Relaxed structures: In0.0625Al0.9375As0.3125P0.6875/GaP on Al0.5625Ga0.4375P(110)

Each layer is strained to the substrate's lattice, and an alloy is one quasirandom cell.

Bulk In0.0625Al0.9375As0.3125P0.6875, strained in its (110) plane (15 Al, 5 As, 1 In and 11 P atoms), relaxed in r2SCAN+rVV10:
32
Lattice="7.7089 0 0 0 10.902 0 0 0 7.9439" pbc="T T T"
Al 7.668 0.006 0.95
P 1.827 4.026 0.985
As 5.881 4.021 0.986
Al 0.039 5.518 0.993
In 3.819 5.522 0.988
As 1.92 9.488 0.987
P 5.791 9.487 0.986
Al 3.897 10.876 0.991
As 0.001 1.322 3.001
As 3.848 1.348 2.993
Al 1.908 2.788 2.994
Al 5.793 2.76 3.045
P -0.001 6.8 2.992
Al 1.906 8.174 3.042
Al 5.808 8.201 2.997
P 3.861 6.887 3.094
P 1.921 4.109 4.972
P 5.788 4.114 4.973
Al 3.857 5.465 4.97
Al 7.707 5.475 4.965
P 1.906 9.518 4.972
P 5.802 9.516 4.972
Al 3.851 10.836 4.968
Al 0.003 10.875 5.007
P 3.861 6.885 6.835
P 0 1.331 6.928
As 3.848 1.351 6.937
Al 5.83 2.726 6.885
Al 1.872 2.754 6.935
P -0.001 6.799 6.937
Al 1.912 8.164 6.889
Al 5.802 8.192 6.933

Bulk GaP, strained in its (110) plane (GaP), relaxed in r2SCAN+rVV10:
{"group": "Imm2", "cell": {"a": 3.839, "b": 3.854, "c": 5.451}, "sites": [["Ga", "2a", 0, 0, 0.2502], ["P", "2b", 0, 0.5, 0.4998]]}

A superlattice of the two layers (30 Al, 10 As, 32 Ga, 2 In and 54 P atoms), relaxed in r2SCAN:
128
Lattice="7.7089 0 0 0 10.902 0 0 0 31.2421" pbc="T T T"
Al 3.898 0.003 0.973
P 1.833 4.018 1.026
As 5.874 4.017 1.017
Al 0.041 5.505 1.02
In 3.816 5.524 1.016
As 1.93 9.502 1.012
P 5.78 9.5 1.02
Al 7.666 10.898 0.977
As 0.001 1.317 3.027
As 3.848 1.344 3.003
Al 1.909 2.784 3.028
P 7.707 6.801 3.012
Al 5.804 8.202 3.021
Al 5.793 2.756 3.076
P 3.86 6.888 3.125
Al 1.908 8.174 3.062
P 1.92 4.111 4.998
P 5.789 4.115 5
Al 3.857 5.465 5
Al 7.707 5.478 4.985
P 1.906 9.515 4.996
P 5.803 9.514 4.995
Al 3.851 10.83 4.978
Al 0.003 10.872 5.033
As 3.849 1.349 6.946
Al 5.83 2.725 6.909
P 3.86 6.882 6.868
Al 1.912 8.163 6.915
P 0.001 1.33 6.952
Al 1.873 2.752 6.952
P 7.708 6.8 6.955
Al 5.8 8.189 6.953
Al 7.668 0.003 8.916
P 1.826 4.025 8.942
P 5.79 9.489 8.943
Al 3.898 10.876 8.945
As 5.883 4.017 8.957
Al 0.039 5.517 8.95
In 3.819 5.522 8.973
As 1.922 9.488 8.956
As 3.848 1.344 10.949
Al 1.906 2.781 10.941
P -0.001 6.809 10.94
As 0.002 1.308 10.974
Al 5.796 2.755 11.017
Al 1.904 8.181 11.016
Al 5.808 8.206 10.951
P 3.861 6.898 11.078
P 1.922 4.12 12.896
P 5.788 4.123 12.935
Al -0.001 5.485 12.905
P 5.797 9.505 12.929
Al 3.853 10.831 12.922
Al 3.856 5.476 12.955
P 1.912 9.505 12.965
Al 0.002 10.87 12.992
Al 1.888 2.772 14.85
P 0.001 1.371 14.887
As 3.855 1.364 14.874
Al 5.822 2.768 14.873
P 0 6.806 14.873
P 3.855 6.807 14.903
Al 1.928 8.16 14.899
Al 5.782 8.164 14.878
Ga 0.001 0.006 16.823
P 1.921 4.097 16.806
P 5.788 4.097 16.819
Ga 3.855 5.448 16.827
Ga 0 5.462 16.822
P 1.919 9.531 16.822
P 5.791 9.53 16.81
Ga 3.854 10.872 16.863
P 0 1.366 18.742
Ga 1.926 2.725 18.732
Ga 5.783 2.724 18.737
P 0 6.815 18.748
P 3.855 6.818 18.741
Ga 1.923 8.175 18.745
Ga 5.786 8.176 18.741
P 3.855 1.365 18.755
Ga 0 -0.001 20.661
Ga 3.854 0.002 20.674
P 1.929 4.087 20.659
P 5.781 4.087 20.659
Ga 0 5.445 20.665
Ga 3.855 5.45 20.657
P 1.928 9.543 20.662
P 5.782 9.542 20.662
P 0 1.364 22.581
P 3.855 1.364 22.594
Ga 1.927 2.724 22.587
Ga 5.782 2.723 22.581
P 0 6.814 22.586
P 3.854 6.817 22.574
Ga 1.926 8.175 22.579
Ga 5.783 8.176 22.585
Ga 0 0 24.502
P 1.928 4.092 24.51
P 5.781 4.092 24.498
Ga 0 5.451 24.511
Ga 3.855 5.451 24.489
P 1.926 9.539 24.499
P 5.783 9.538 24.512
Ga 3.854 10.899 24.513
P 0 1.377 26.415
P 3.854 1.367 26.431
Ga 1.929 2.731 26.439
Ga 5.78 2.729 26.419
P 0 6.807 26.441
P 3.854 6.808 26.409
Ga 1.927 8.169 26.415
Ga 5.781 8.171 26.436
Ga 0.001 0.005 28.322
P 5.781 4.082 28.346
Ga 3.857 5.442 28.327
P 1.919 9.556 28.315
P 5.788 9.555 28.348
Ga 3.851 0.002 28.35
P 1.927 4.082 28.38
Ga 7.707 5.441 28.368
Ga 5.791 2.682 30.237
P 3.858 6.893 30.166
Ga 1.911 8.181 30.212
P 7.706 1.325 30.266
P 3.851 1.353 30.283
Ga 1.91 2.704 30.305
P 0.001 6.812 30.29
Ga 5.8 8.201 30.276
